Relaxed structures: P63/mmc Cr2AlC(0001) on Fm-3m Au(111)

1 cell of Cr2AlC(0001) on 1 of Au(111), with [1-210] along [10-1]; the film is strained by +2.9% and +2.9% in the plane and −2.4% along its normal. The learned potential PET-MAD placed the film on the substrate, for up to three pairs of terminations. DFT then relaxed up to 6 Å on each side of the interface, with the rest of the substrate held and the rest of the film rigid, and the same atoms of each slab alone.

The interface (2 Al, 5 Au, 2 C and 4 Cr atoms), relaxed in r2SCAN+rVV10:
13
Lattice="2.9074 0 0 -1.4537 2.5178 0 0 0 35.84" pbc="T T F"
Au 0.001 1.676 6.89
Au 1.454 2.514 9.318
Au 1.454 0.839 11.689
Au 0.024 1.674 14.045
Au -1.405 2.506 16.415
Cr 1.509 0.827 18.614
C 0.054 1.667 19.601
Cr -1.406 2.51 20.633
Al 1.508 0.828 22.713
Cr -1.4 2.508 24.767
C 0.052 1.668 25.819
Cr 1.506 0.829 26.84
Al -1.405 2.507 28.964

The slab of Fm-3m Au(111) alone (5 Au atoms), relaxed in r2SCAN+rVV10:
5
Lattice="2.9074 0 0 -1.4537 2.5178 0 0 0 23.04" pbc="T T F"
Au 0.001 1.676 6.716
Au 1.454 2.514 9.143
Au 1.454 0.839 11.514
Au 0.029 1.669 13.873
Au -1.415 2.511 16.263

The strained slab of P63/mmc Cr2AlC(0001) alone (2 Al, 2 C and 4 Cr atoms), relaxed in r2SCAN+rVV10:
8
Lattice="2.9074 0 0 -1.4537 2.5178 0 0 0 24" pbc="T T F"
Cr 1.494 0.844 6.837
C 0.037 1.686 7.801
Cr 0.032 0.011 8.859
Al 1.495 0.844 10.921
Cr 0.04 0.005 12.973
C 0.039 1.683 14.025
Cr 1.493 0.844 15.046
Al 0.035 0.004 17.17

The interface (2 Al, 5 Au, 2 C and 4 Cr atoms), relaxed in r2SCAN+rVV10:
13
Lattice="2.9074 0 0 -1.4537 2.5178 0 0 0 35.84" pbc="T T F"
Au 0.001 1.676 6.974
Au 1.454 2.514 9.402
Au 1.454 0.839 11.773
Au 0.01 1.676 14.114
Au 0.008 0.002 16.542
Al 1.448 0.85 18.627
Cr 2.893 0.016 20.618
C -0.015 1.695 21.659
Cr 1.435 0.858 22.693
Al 2.89 0.017 24.745
Cr 1.437 0.861 26.812
C -0.017 1.698 27.879
Cr 2.892 0.019 28.824

The strained slab of P63/mmc Cr2AlC(0001) alone (2 Al, 2 C and 4 Cr atoms), relaxed in r2SCAN+rVV10:
8
Lattice="2.9074 0 0 -1.4537 2.5178 0 0 0 24" pbc="T T F"
Al 1.436 0.855 6.932
Cr 2.873 0.026 8.963
C -0.031 1.702 10.002
Cr 1.422 0.863 11.036
Al 2.878 0.021 13.09
Cr 1.425 0.866 15.157
C -0.029 1.702 16.224
Cr 2.88 0.024 17.169
